Relaxed crystal structures

ReN (Pm-3m), relaxed in r2SCAN:
{"group": "Pm-3m", "cell": {"a": 4.039}, "sites": [["Re", "3c", 0, 0.5, 0.5], ["N", "3d", 0.5, 0, 0]]}
